Relaxed structures from a DFT study of the reaction N (adatom) + Ge (top layer) → N (top layer) + Ge (adatom) (incorporation of an adatom) on clean Si(001)-2×1, with its top layer of Ge

They can include metastable forms, forms that only their symmetry keeps from distorting, and reference structures, such as a clean host or a free molecule. Many lattices were held, and may come from another functional. Learned potentials proposed many of the starting structures, and made any amorphous part.

A slab (16 Ge, 32 H, 1 N and 96 Si atoms, net moment 1 μB), relaxed in r2SCAN+rVV10 with the first 64 atoms held:
145
Lattice="15.3748 0 0 0 15.3748 0 0 0 22.5" pbc="T T F"
H 1.922 0.789 6
H 5.766 0.789 6
H 9.609 0.789 6
H 13.453 0.789 6
H 1.922 3.055 6
H 5.766 3.055 6
H 9.609 3.055 6
H 13.453 3.055 6
H 1.922 4.633 6
H 5.766 4.633 6
H 9.609 4.633 6
H 13.453 4.633 6
H 1.922 6.899 6
H 5.766 6.899 6
H 9.609 6.899 6
H 13.453 6.899 6
H 1.922 8.476 6
H 5.766 8.476 6
H 9.609 8.476 6
H 13.453 8.476 6
H 1.922 10.742 6
H 5.766 10.742 6
H 9.609 10.742 6
H 13.453 10.742 6
H 1.922 12.32 6
H 5.766 12.32 6
H 9.609 12.32 6
H 13.453 12.32 6
H 1.922 14.586 6
H 5.766 14.586 6
H 9.609 14.586 6
H 13.453 14.586 6
Si 1.922 1.922 6.968
Si 5.766 1.922 6.968
Si 9.609 1.922 6.968
Si 13.453 1.922 6.968
Si 1.922 5.766 6.968
Si 5.766 5.766 6.968
Si 9.609 5.766 6.968
Si 13.453 5.766 6.968
Si 1.922 9.609 6.968
Si 5.766 9.609 6.968
Si 9.609 9.609 6.968
Si 13.453 9.609 6.968
Si 1.922 13.453 6.968
Si 5.766 13.453 6.968
Si 9.609 13.453 6.968
Si 13.453 13.453 6.968
Si 0 1.922 8.327
Si 3.844 1.922 8.327
Si 7.687 1.922 8.327
Si 11.531 1.922 8.327
Si 0 5.766 8.327
Si 3.844 5.766 8.327
Si 7.687 5.766 8.327
Si 11.531 5.766 8.327
Si 0 9.609 8.327
Si 3.844 9.609 8.327
Si 7.687 9.609 8.327
Si 11.531 9.609 8.327
Si 0 13.453 8.327
Si 3.844 13.453 8.327
Si 7.687 13.453 8.327
Si 11.531 13.453 8.327
Si 3.888 0.005 9.67
Si 15.365 0.004 9.673
Si 3.858 3.844 9.682
Si 7.64 3.844 9.685
Si 11.541 3.844 9.684
Si 15.321 3.844 9.681
Si 3.889 7.685 9.675
Si 7.675 7.688 9.68
Si 11.576 7.688 9.682
Si 15.36 7.686 9.679
Si 3.862 11.53 9.682
Si 7.653 11.531 9.691
Si 11.545 11.532 9.684
Si 15.324 11.53 9.68
Si 7.682 15.372 9.687
Si 11.572 15.371 9.688
Si 1.945 0.004 10.953
Si 1.897 3.845 10.955
Si 9.586 3.841 10.973
Si 1.943 7.688 10.955
Si 9.628 7.698 10.965
Si 1.901 11.531 10.954
Si 9.601 11.533 10.988
Si 9.63 15.351 10.995
Si 5.78 0.018 11.091
Si 13.484 0.015 11.097
Si 5.743 3.845 11.116
Si 13.426 3.845 11.115
Si 5.783 7.679 11.1
Si 13.477 7.683 11.108
Si 5.75 11.53 11.113
Si 13.428 11.531 11.114
Si 1.922 1.923 12.289
Si 9.613 1.914 12.31
Si 1.92 5.767 12.289
Si 9.611 5.775 12.3
Si 1.92 9.61 12.288
Si 9.638 9.612 12.316
Si 1.92 13.455 12.282
Si 9.631 13.427 12.362
Si 5.768 1.923 12.507
Si 13.448 1.925 12.508
Si 5.766 5.768 12.508
Si 13.449 5.765 12.508
Si 5.75 9.594 12.489
Si 13.449 9.599 12.5
Si 5.729 13.477 12.47
Si 13.474 13.475 12.476
Si 3.771 1.795 13.777
Si 11.463 1.785 13.802
Si 7.76 2.048 13.79
Si 0.071 2.052 13.777
Si 0.071 5.637 13.779
Si 7.758 5.622 13.788
Si 3.769 5.896 13.778
Si 11.458 5.887 13.792
Si 11.469 9.423 13.801
Si 3.766 9.478 13.779
Si 7.748 9.603 13.754
Si 0.07 9.735 13.772
Si 0.076 13.33 13.767
Si 7.696 13.453 13.762
Si 3.76 13.591 13.774
Si 11.518 13.628 13.792
Ge 0.937 0.004 14.584
Ge 2.907 3.845 14.584
Ge 10.593 3.836 14.586
Ge 8.655 7.623 14.646
Ge 0.933 7.687 14.588
Ge 2.909 11.534 14.582
Ge 8.643 0.04 14.661
Ge 11.016 11.541 14.813
Ge 8.024 11.539 15.216
Ge 3.319 0.005 15.393
Ge 11.033 0.001 15.444
Ge 0.526 3.844 15.39
Ge 8.213 3.837 15.39
Ge 3.316 7.687 15.393
Ge 0.522 11.534 15.381
Ge 11.044 7.656 15.451
N 9.664 11.9 15.878

A slab (16 Ge, 32 H, 1 N and 96 Si atoms, net moment 1 μB), relaxed in r2SCAN+rVV10 with the first 64 atoms held:
145
Lattice="15.3748 0 0 0 15.3748 0 0 0 22.5" pbc="T T F"
H 1.922 0.789 6
H 5.766 0.789 6
H 9.609 0.789 6
H 13.453 0.789 6
H 1.922 3.055 6
H 5.766 3.055 6
H 9.609 3.055 6
H 13.453 3.055 6
H 1.922 4.633 6
H 5.766 4.633 6
H 9.609 4.633 6
H 13.453 4.633 6
H 1.922 6.899 6
H 5.766 6.899 6
H 9.609 6.899 6
H 13.453 6.899 6
H 1.922 8.476 6
H 5.766 8.476 6
H 9.609 8.476 6
H 13.453 8.476 6
H 1.922 10.742 6
H 5.766 10.742 6
H 9.609 10.742 6
H 13.453 10.742 6
H 1.922 12.32 6
H 5.766 12.32 6
H 9.609 12.32 6
H 13.453 12.32 6
H 1.922 14.586 6
H 5.766 14.586 6
H 9.609 14.586 6
H 13.453 14.586 6
Si 1.922 1.922 6.968
Si 5.766 1.922 6.968
Si 9.609 1.922 6.968
Si 13.453 1.922 6.968
Si 1.922 5.766 6.968
Si 5.766 5.766 6.968
Si 9.609 5.766 6.968
Si 13.453 5.766 6.968
Si 1.922 9.609 6.968
Si 5.766 9.609 6.968
Si 9.609 9.609 6.968
Si 13.453 9.609 6.968
Si 1.922 13.453 6.968
Si 5.766 13.453 6.968
Si 9.609 13.453 6.968
Si 13.453 13.453 6.968
Si 0 1.922 8.327
Si 3.844 1.922 8.327
Si 7.687 1.922 8.327
Si 11.531 1.922 8.327
Si 0 5.766 8.327
Si 3.844 5.766 8.327
Si 7.687 5.766 8.327
Si 11.531 5.766 8.327
Si 0 9.609 8.327
Si 3.844 9.609 8.327
Si 7.687 9.609 8.327
Si 11.531 9.609 8.327
Si 0 13.453 8.327
Si 3.844 13.453 8.327
Si 7.687 13.453 8.327
Si 11.531 13.453 8.327
Si 3.89 0.004 9.684
Si 7.634 3.843 9.685
Si 11.544 3.84 9.682
Si 15.313 3.849 9.695
Si 3.87 3.852 9.701
Si 3.87 7.684 9.66
Si 7.661 7.686 9.662
Si 11.59 7.689 9.655
Si 15.372 7.68 9.671
Si 3.881 11.523 9.697
Si 7.648 11.531 9.685
Si 11.553 11.535 9.674
Si 15.343 11.539 9.673
Si 7.68 15.372 9.693
Si 11.563 15.373 9.701
Si 15.343 15.373 9.697
Si 9.634 7.685 10.898
Si 1.938 0 10.961
Si 1.896 3.845 10.963
Si 9.586 3.804 10.953
Si 1.941 7.685 10.965
Si 1.913 11.532 10.96
Si 9.601 11.556 10.956
Si 9.622 15.354 11.011
Si 5.79 0.012 11.117
Si 13.406 3.858 11.144
Si 5.754 7.675 11.066
Si 13.485 7.68 11.078
Si 5.777 11.504 11.149
Si 13.448 11.56 11.089
Si 13.451 15.37 11.149
Si 5.765 3.871 11.156
Si 9.577 5.76 12.196
Si 9.596 9.608 12.214
Si 1.915 1.922 12.296
Si 9.594 1.914 12.339
Si 1.911 5.764 12.302
Si 1.924 9.611 12.294
Si 1.919 13.453 12.295
Si 13.501 9.613 12.413
Si 9.641 13.423 12.352
Si 5.772 1.935 12.531
Si 13.43 1.931 12.539
Si 5.794 5.83 12.541
Si 13.422 5.809 12.532
Si 5.77 9.531 12.517
Si 5.75 13.456 12.5
Si 13.425 13.439 12.556
Si 11.482 9.574 13.589
Si 7.865 6.024 13.747
Si 7.83 9.228 13.691
Si 3.765 1.801 13.786
Si 11.438 1.795 13.84
Si 0.067 2.051 13.791
Si 7.749 2.137 13.84
Si 0.053 5.642 13.791
Si 3.77 5.913 13.79
Si 11.353 5.857 13.75
Si 3.769 9.464 13.791
Si 0.065 9.741 13.769
Si 0.072 13.322 13.786
Si 7.736 13.349 13.77
Si 3.765 13.584 13.785
Si 11.432 13.477 13.883
N 8.326 7.66 14.342
Ge 0.93 -0.001 14.6
Ge 10.497 3.833 14.636
Ge 2.914 3.857 14.595
Ge 0.912 7.693 14.595
Ge 2.921 11.524 14.595
Ge 8.633 0.042 14.671
Ge 10.222 7.719 14.918
Ge 8.315 11.289 14.952
Ge 10.775 11.442 15.039
Ge 8.141 4.091 15.348
Ge 3.315 0.004 15.397
Ge 0.527 3.847 15.397
Ge 3.291 7.689 15.412
Ge 0.528 11.525 15.392
Ge 11.014 15.348 15.423
Ge 11.744 9.36 16.053

A slab (16 Ge, 32 H, 1 N and 96 Si atoms, net moment 1 μB), relaxed in r2SCAN+rVV10 with the first 64 atoms held:
145
Lattice="15.3748 0 0 0 15.3748 0 0 0 22.5" pbc="T T F"
H 1.922 0.789 6
H 5.766 0.789 6
H 9.609 0.789 6
H 13.453 0.789 6
H 1.922 3.055 6
H 5.766 3.055 6
H 9.609 3.055 6
H 13.453 3.055 6
H 1.922 4.633 6
H 5.766 4.633 6
H 9.609 4.633 6
H 13.453 4.633 6
H 1.922 6.899 6
H 5.766 6.899 6
H 9.609 6.899 6
H 13.453 6.899 6
H 1.922 8.476 6
H 5.766 8.476 6
H 9.609 8.476 6
H 13.453 8.476 6
H 1.922 10.742 6
H 5.766 10.742 6
H 9.609 10.742 6
H 13.453 10.742 6
H 1.922 12.32 6
H 5.766 12.32 6
H 9.609 12.32 6
H 13.453 12.32 6
H 1.922 14.586 6
H 5.766 14.586 6
H 9.609 14.586 6
H 13.453 14.586 6
Si 1.922 1.922 6.968
Si 5.766 1.922 6.968
Si 9.609 1.922 6.968
Si 13.453 1.922 6.968
Si 1.922 5.766 6.968
Si 5.766 5.766 6.968
Si 9.609 5.766 6.968
Si 13.453 5.766 6.968
Si 1.922 9.609 6.968
Si 5.766 9.609 6.968
Si 9.609 9.609 6.968
Si 13.453 9.609 6.968
Si 1.922 13.453 6.968
Si 5.766 13.453 6.968
Si 9.609 13.453 6.968
Si 13.453 13.453 6.968
Si 0 1.922 8.327
Si 3.844 1.922 8.327
Si 7.687 1.922 8.327
Si 11.531 1.922 8.327
Si 0 5.766 8.327
Si 3.844 5.766 8.327
Si 7.687 5.766 8.327
Si 11.531 5.766 8.327
Si 0 9.609 8.327
Si 3.844 9.609 8.327
Si 7.687 9.609 8.327
Si 11.531 9.609 8.327
Si 0 13.453 8.327
Si 3.844 13.453 8.327
Si 7.687 13.453 8.327
Si 11.531 13.453 8.327
Si 3.867 0.003 9.688
Si 7.662 3.842 9.675
Si 11.587 3.843 9.68
Si 3.899 3.854 9.695
Si 15.344 3.851 9.7
Si 3.833 7.686 9.664
Si 7.631 7.686 9.666
Si 11.553 7.682 9.662
Si 15.332 7.679 9.669
Si 0 11.537 9.676
Si 3.911 11.526 9.694
Si 7.673 11.534 9.681
Si 11.581 11.534 9.677
Si 7.657 15.371 9.7
Si 11.538 15.372 9.694
Si 15.319 15.373 9.69
Si 9.625 3.794 10.927
Si 9.591 7.67 10.917
Si 1.901 0.004 10.959
Si 1.939 3.849 10.965
Si 1.891 7.687 10.963
Si 1.953 11.533 10.962
Si 9.63 11.555 10.952
Si 9.6 15.352 11.013
Si 5.757 0.011 11.128
Si 13.418 0.002 11.132
Si 5.804 3.871 11.142
Si 5.714 7.692 11.068
Si 13.44 7.666 11.084
Si 5.811 11.519 11.144
Si 13.485 11.548 11.093
Si 13.451 3.867 11.158
Si 9.621 5.719 12.209
Si 9.594 9.61 12.211
Si 1.921 1.924 12.296
Si 9.613 1.921 12.312
Si 1.906 5.769 12.304
Si 1.922 9.61 12.296
Si 1.924 13.457 12.293
Si 13.497 9.601 12.42
Si 9.597 13.419 12.357
Si 5.78 1.946 12.525
Si 13.437 1.926 12.533
Si 5.764 5.834 12.521
Si 5.769 9.552 12.512
Si 13.451 13.442 12.531
Si 5.775 13.459 12.521
Si 13.387 5.809 12.568
Si 11.475 9.568 13.594
Si 7.82 6.141 13.708
Si 7.827 9.292 13.689
Si 0.072 1.8 13.785
Si 7.785 1.939 13.798
Si 3.772 2.058 13.783
Si 11.441 2.067 13.816
Si 3.763 5.656 13.792
Si 11.315 5.725 13.817
Si 0.045 5.908 13.799
Si 0.061 9.481 13.78
Si 3.772 9.726 13.785
Si 3.773 13.327 13.781
Si 7.754 13.481 13.815
Si 0.079 13.585 13.785
Si 11.463 13.344 13.851
N 8.329 7.71 14.334
Ge 2.916 0.004 14.596
Ge 0.922 3.857 14.597
Ge 2.883 7.693 14.604
Ge 0.93 11.529 14.591
Ge 10.546 0.025 14.652
Ge 8.632 4.066 14.68
Ge 10.255 7.705 14.888
Ge 8.236 11.364 14.935
Ge 10.699 11.407 15.092
Ge 0.531 0.006 15.397
Ge 8.166 0.028 15.369
Ge 3.311 3.85 15.393
Ge 11.015 3.901 15.423
Ge 0.501 7.701 15.41
Ge 3.319 11.529 15.39
Ge 11.74 9.35 16.057

A slab (16 Ge, 32 H, 1 N and 96 Si atoms, net moment 1 μB), relaxed in r2SCAN+rVV10 with the first 64 atoms held:
145
Lattice="15.3748 0 0 0 15.3748 0 0 0 22.5" pbc="T T F"
H 1.922 0.789 6
H 5.766 0.789 6
H 9.609 0.789 6
H 13.453 0.789 6
H 1.922 3.055 6
H 5.766 3.055 6
H 9.609 3.055 6
H 13.453 3.055 6
H 1.922 4.633 6
H 5.766 4.633 6
H 9.609 4.633 6
H 13.453 4.633 6
H 1.922 6.899 6
H 5.766 6.899 6
H 9.609 6.899 6
H 13.453 6.899 6
H 1.922 8.476 6
H 5.766 8.476 6
H 9.609 8.476 6
H 13.453 8.476 6
H 1.922 10.742 6
H 5.766 10.742 6
H 9.609 10.742 6
H 13.453 10.742 6
H 1.922 12.32 6
H 5.766 12.32 6
H 9.609 12.32 6
H 13.453 12.32 6
H 1.922 14.586 6
H 5.766 14.586 6
H 9.609 14.586 6
H 13.453 14.586 6
Si 1.922 1.922 6.968
Si 5.766 1.922 6.968
Si 9.609 1.922 6.968
Si 13.453 1.922 6.968
Si 1.922 5.766 6.968
Si 5.766 5.766 6.968
Si 9.609 5.766 6.968
Si 13.453 5.766 6.968
Si 1.922 9.609 6.968
Si 5.766 9.609 6.968
Si 9.609 9.609 6.968
Si 13.453 9.609 6.968
Si 1.922 13.453 6.968
Si 5.766 13.453 6.968
Si 9.609 13.453 6.968
Si 13.453 13.453 6.968
Si 0 1.922 8.327
Si 3.844 1.922 8.327
Si 7.687 1.922 8.327
Si 11.531 1.922 8.327
Si 0 5.766 8.327
Si 3.844 5.766 8.327
Si 7.687 5.766 8.327
Si 11.531 5.766 8.327
Si 0 9.609 8.327
Si 3.844 9.609 8.327
Si 7.687 9.609 8.327
Si 11.531 9.609 8.327
Si 0 13.453 8.327
Si 3.844 13.453 8.327
Si 7.687 13.453 8.327
Si 11.531 13.453 8.327
Si 3.903 0.003 9.695
Si 7.676 0.003 9.689
Si 11.565 0.003 9.7
Si 15.35 0 9.692
Si 3.869 3.848 9.694
Si 7.634 3.835 9.672
Si 11.556 3.837 9.669
Si 15.328 3.84 9.681
Si 3.861 7.693 9.653
Si 7.664 7.692 9.664
Si 11.597 7.687 9.65
Si 15.367 7.695 9.672
Si 3.873 11.524 9.701
Si 7.646 11.529 9.693
Si 11.548 11.533 9.686
Si 15.311 11.524 9.699
Si 9.591 3.788 10.918
Si 9.646 7.694 10.892
Si 1.943 0.001 10.961
Si 9.613 0.005 10.997
Si 1.902 3.844 10.961
Si 1.937 7.692 10.962
Si 5.744 7.717 11.049
Si 1.899 11.531 10.962
Si 9.599 11.552 10.974
Si 5.808 0.012 11.143
Si 13.43 3.834 11.113
Si 5.766 3.87 11.137
Si 13.481 7.706 11.083
Si 13.459 15.37 11.139
Si 5.769 11.514 11.155
Si 13.405 11.509 11.154
Si 9.581 5.731 12.139
Si 9.613 9.594 12.235
Si 1.924 1.923 12.295
Si 9.635 1.94 12.338
Si 1.907 5.767 12.294
Si 1.91 9.612 12.3
Si 1.92 13.454 12.295
Si 9.604 13.457 12.334
Si 13.456 5.795 12.445
Si 13.435 1.923 12.538
Si 5.781 1.955 12.542
Si 5.74 5.849 12.47
Si 5.794 9.555 12.532
Si 13.433 13.441 12.54
Si 5.778 13.451 12.534
Si 13.401 9.561 12.559
Si 11.397 5.832 13.578
Si 7.8 6.135 13.593
Si 7.864 9.317 13.728
Si 3.77 1.804 13.792
Si 11.436 1.818 13.849
Si 0.074 2.049 13.784
Si 7.793 2.082 13.833
Si 0.047 5.645 13.771
Si 3.762 5.918 13.779
Si 3.773 9.469 13.783
Si 11.351 9.453 13.843
Si 0.054 9.73 13.789
Si 0.072 13.322 13.79
Si 7.76 13.256 13.833
Si 3.768 13.58 13.786
Si 11.439 13.553 13.837
N 8.282 7.677 14.28
Ge 0.933 -0.001 14.599
Ge 2.913 3.862 14.592
Ge 0.925 7.684 14.595
Ge 2.916 11.522 14.591
Ge 10.508 11.51 14.648
Ge 8.66 15.351 14.692
Ge 10.986 3.932 14.895
Ge 8.197 4.212 15.035
Ge 10.163 7.509 14.983
Ge 8.15 11.279 15.315
Ge 3.318 0.001 15.397
Ge 0.521 3.853 15.386
Ge 3.303 7.691 15.405
Ge 0.53 11.526 15.395
Ge 11.044 15.37 15.441
Ge 9.816 5.23 16.633

A slab (16 Ge, 32 H, 1 N and 96 Si atoms, net moment 1 μB), relaxed in r2SCAN+rVV10 with the first 64 atoms held:
145
Lattice="15.3748 0 0 0 15.3748 0 0 0 22.5" pbc="T T F"
H 1.922 0.789 6
H 5.766 0.789 6
H 9.609 0.789 6
H 13.453 0.789 6
H 1.922 3.055 6
H 5.766 3.055 6
H 9.609 3.055 6
H 13.453 3.055 6
H 1.922 4.633 6
H 5.766 4.633 6
H 9.609 4.633 6
H 13.453 4.633 6
H 1.922 6.899 6
H 5.766 6.899 6
H 9.609 6.899 6
H 13.453 6.899 6
H 1.922 8.476 6
H 5.766 8.476 6
H 9.609 8.476 6
H 13.453 8.476 6
H 1.922 10.742 6
H 5.766 10.742 6
H 9.609 10.742 6
H 13.453 10.742 6
H 1.922 12.32 6
H 5.766 12.32 6
H 9.609 12.32 6
H 13.453 12.32 6
H 1.922 14.586 6
H 5.766 14.586 6
H 9.609 14.586 6
H 13.453 14.586 6
Si 1.922 1.922 6.968
Si 5.766 1.922 6.968
Si 9.609 1.922 6.968
Si 13.453 1.922 6.968
Si 1.922 5.766 6.968
Si 5.766 5.766 6.968
Si 9.609 5.766 6.968
Si 13.453 5.766 6.968
Si 1.922 9.609 6.968
Si 5.766 9.609 6.968
Si 9.609 9.609 6.968
Si 13.453 9.609 6.968
Si 1.922 13.453 6.968
Si 5.766 13.453 6.968
Si 9.609 13.453 6.968
Si 13.453 13.453 6.968
Si 0 1.922 8.327
Si 3.844 1.922 8.327
Si 7.687 1.922 8.327
Si 11.531 1.922 8.327
Si 0 5.766 8.327
Si 3.844 5.766 8.327
Si 7.687 5.766 8.327
Si 11.531 5.766 8.327
Si 0 9.609 8.327
Si 3.844 9.609 8.327
Si 7.687 9.609 8.327
Si 11.531 9.609 8.327
Si 0 13.453 8.327
Si 3.844 13.453 8.327
Si 7.687 13.453 8.327
Si 11.531 13.453 8.327
Si 3.881 0.004 9.701
Si 7.656 0.003 9.7
Si 11.539 0.003 9.694
Si 15.33 0 9.686
Si 3.902 3.845 9.691
Si 7.656 3.834 9.667
Si 11.584 3.837 9.67
Si 15.362 3.841 9.683
Si 3.827 7.692 9.658
Si 7.629 7.692 9.665
Si 11.558 7.696 9.659
Si 15.331 7.698 9.668
Si 3.902 11.523 9.695
Si 7.675 11.53 9.686
Si 11.589 11.531 9.685
Si 15.343 11.522 9.705
Si 9.618 3.792 10.909
Si 9.595 7.715 10.907
Si 1.909 -0.001 10.962
Si 9.595 0.01 11.009
Si 1.946 3.843 10.961
Si 1.889 7.69 10.962
Si 1.942 11.528 10.964
Si 9.639 11.564 10.951
Si 13.47 3.846 11.111
Si 5.801 3.852 11.137
Si 5.706 7.696 11.056
Si 13.443 7.724 11.082
Si 5.808 11.511 11.143
Si 13.427 15.365 11.121
Si 5.777 0.009 11.158
Si 13.449 11.503 11.169
Si 9.597 5.735 12.127
Si 9.65 9.635 12.247
Si 1.934 1.921 12.296
Si 9.594 1.954 12.34
Si 1.918 5.766 12.293
Si 1.907 9.609 12.303
Si 9.612 13.449 12.324
Si 1.925 13.452 12.297
Si 13.472 5.81 12.436
Si 13.468 1.923 12.512
Si 5.75 5.825 12.474
Si 5.764 9.548 12.516
Si 5.787 13.435 12.535
Si 13.441 13.448 12.533
Si 5.811 1.95 12.568
Si 13.373 9.561 12.593
Si 11.415 5.849 13.56
Si 7.817 6.073 13.591
Si 7.819 9.209 13.694
Si 0.086 1.788 13.786
Si 11.471 1.95 13.801
Si 3.781 2.059 13.793
Si 3.771 5.653 13.777
Si 0.058 5.901 13.773
Si 0.048 9.467 13.797
Si 3.764 9.727 13.79
Si 3.775 13.324 13.786
Si 11.45 13.278 13.821
Si 7.788 13.436 13.817
Si 0.076 13.575 13.786
Si 7.822 1.953 13.884
Si 11.312 9.574 13.897
N 8.299 7.631 14.268
Ge 2.923 0.004 14.6
Ge 0.923 3.852 14.588
Ge 2.887 7.687 14.599
Ge 0.924 11.518 14.597
Ge 8.626 11.286 14.689
Ge 10.547 15.307 14.663
Ge 10.995 3.998 14.94
Ge 8.248 4.154 15.013
Ge 10.21 7.513 14.963
Ge 3.313 3.859 15.392
Ge 0.512 7.677 15.405
Ge 3.312 11.529 15.394
Ge 11.002 11.454 15.43
Ge 0.535 15.369 15.398
Ge 8.179 15.358 15.403
Ge 9.765 5.292 16.66

A slab (16 Ge, 32 H, 1 N and 96 Si atoms, net moment 1 μB), relaxed in r2SCAN+rVV10 with the first 64 atoms held:
145
Lattice="15.3748 0 0 0 15.3748 0 0 0 22.5" pbc="T T F"
H 1.922 0.789 6
H 5.766 0.789 6
H 9.609 0.789 6
H 13.453 0.789 6
H 1.922 3.055 6
H 5.766 3.055 6
H 9.609 3.055 6
H 13.453 3.055 6
H 1.922 4.633 6
H 5.766 4.633 6
H 9.609 4.633 6
H 13.453 4.633 6
H 1.922 6.899 6
H 5.766 6.899 6
H 9.609 6.899 6
H 13.453 6.899 6
H 1.922 8.476 6
H 5.766 8.476 6
H 9.609 8.476 6
H 13.453 8.476 6
H 1.922 10.742 6
H 5.766 10.742 6
H 9.609 10.742 6
H 13.453 10.742 6
H 1.922 12.32 6
H 5.766 12.32 6
H 9.609 12.32 6
H 13.453 12.32 6
H 1.922 14.586 6
H 5.766 14.586 6
H 9.609 14.586 6
H 13.453 14.586 6
Si 1.922 1.922 6.968
Si 5.766 1.922 6.968
Si 9.609 1.922 6.968
Si 13.453 1.922 6.968
Si 1.922 5.766 6.968
Si 5.766 5.766 6.968
Si 9.609 5.766 6.968
Si 13.453 5.766 6.968
Si 1.922 9.609 6.968
Si 5.766 9.609 6.968
Si 9.609 9.609 6.968
Si 13.453 9.609 6.968
Si 1.922 13.453 6.968
Si 5.766 13.453 6.968
Si 9.609 13.453 6.968
Si 13.453 13.453 6.968
Si 0 1.922 8.327
Si 3.844 1.922 8.327
Si 7.687 1.922 8.327
Si 11.531 1.922 8.327
Si 0 5.766 8.327
Si 3.844 5.766 8.327
Si 7.687 5.766 8.327
Si 11.531 5.766 8.327
Si 0 9.609 8.327
Si 3.844 9.609 8.327
Si 7.687 9.609 8.327
Si 11.531 9.609 8.327
Si 0 13.453 8.327
Si 3.844 13.453 8.327
Si 7.687 13.453 8.327
Si 11.531 13.453 8.327
Si 7.647 3.844 9.68
Si 11.555 3.844 9.674
Si 15.324 3.848 9.683
Si 3.854 3.859 9.679
Si 3.872 7.685 9.663
Si 7.67 7.685 9.679
Si 11.587 7.685 9.672
Si 15.364 7.686 9.677
Si 3.884 11.528 9.707
Si 7.647 11.533 9.693
Si 11.543 11.536 9.691
Si 15.326 11.528 9.688
Si 3.882 15.369 9.671
Si 7.676 15.373 9.682
Si 11.574 15.372 9.692
Si 15.362 15.373 9.677
Si 9.639 7.669 10.946
Si 1.898 3.845 10.961
Si 9.604 3.812 10.95
Si 1.94 7.687 10.963
Si 1.907 11.529 10.962
Si 9.588 11.569 10.985
Si 1.942 15.371 10.958
Si 9.623 15.358 10.986
Si 5.746 3.897 11.099
Si 13.428 3.855 11.118
Si 5.756 7.685 11.076
Si 13.481 7.683 11.102
Si 13.425 11.52 11.127
Si 5.777 15.364 11.087
Si 13.482 15.372 11.108
Si 5.783 11.525 11.169
Si 1.93 1.919 12.288
Si 9.66 1.91 12.303
Si 9.596 5.723 12.262
Si 1.909 5.765 12.298
Si 1.915 9.609 12.298
Si 9.624 9.622 12.251
Si 1.923 13.452 12.296
Si 5.719 1.947 12.405
Si 9.588 13.461 12.368
Si 13.476 1.925 12.492
Si 5.768 5.819 12.53
Si 13.427 5.785 12.514
Si 5.764 9.549 12.526
Si 13.432 9.579 12.514
Si 5.779 13.476 12.545
Si 13.458 13.453 12.507
Si 7.718 2.089 13.595
Si 7.82 6.063 13.743
Si 7.82 9.229 13.695
Si 3.79 1.805 13.766
Si 11.502 1.761 13.786
Si 0.086 2.044 13.775
Si 0.055 5.637 13.785
Si 3.762 5.918 13.788
Si 11.404 5.938 13.781
Si 11.416 9.401 13.782
Si 3.761 9.47 13.794
Si 0.059 9.728 13.781
Si 0.076 13.325 13.785
Si 3.769 13.594 13.788
Si 11.481 13.633 13.803
Si 7.758 13.504 13.873
N 8.271 7.663 14.327
Ge 10.687 3.844 14.537
Ge 10.74 11.514 14.525
Ge 0.947 -0.001 14.596
Ge 2.929 3.852 14.584
Ge 0.919 7.682 14.601
Ge 2.919 11.535 14.595
Ge 8.32 11.345 14.922
Ge 8.539 0.154 15.123
Ge 8.282 3.989 15.143
Ge 10.15 7.672 15.197
Ge 3.343 0.022 15.392
Ge 11.074 0.029 15.441
Ge 0.538 3.837 15.387
Ge 3.297 7.69 15.415
Ge 0.529 11.525 15.389
Ge 6.969 1.896 15.97
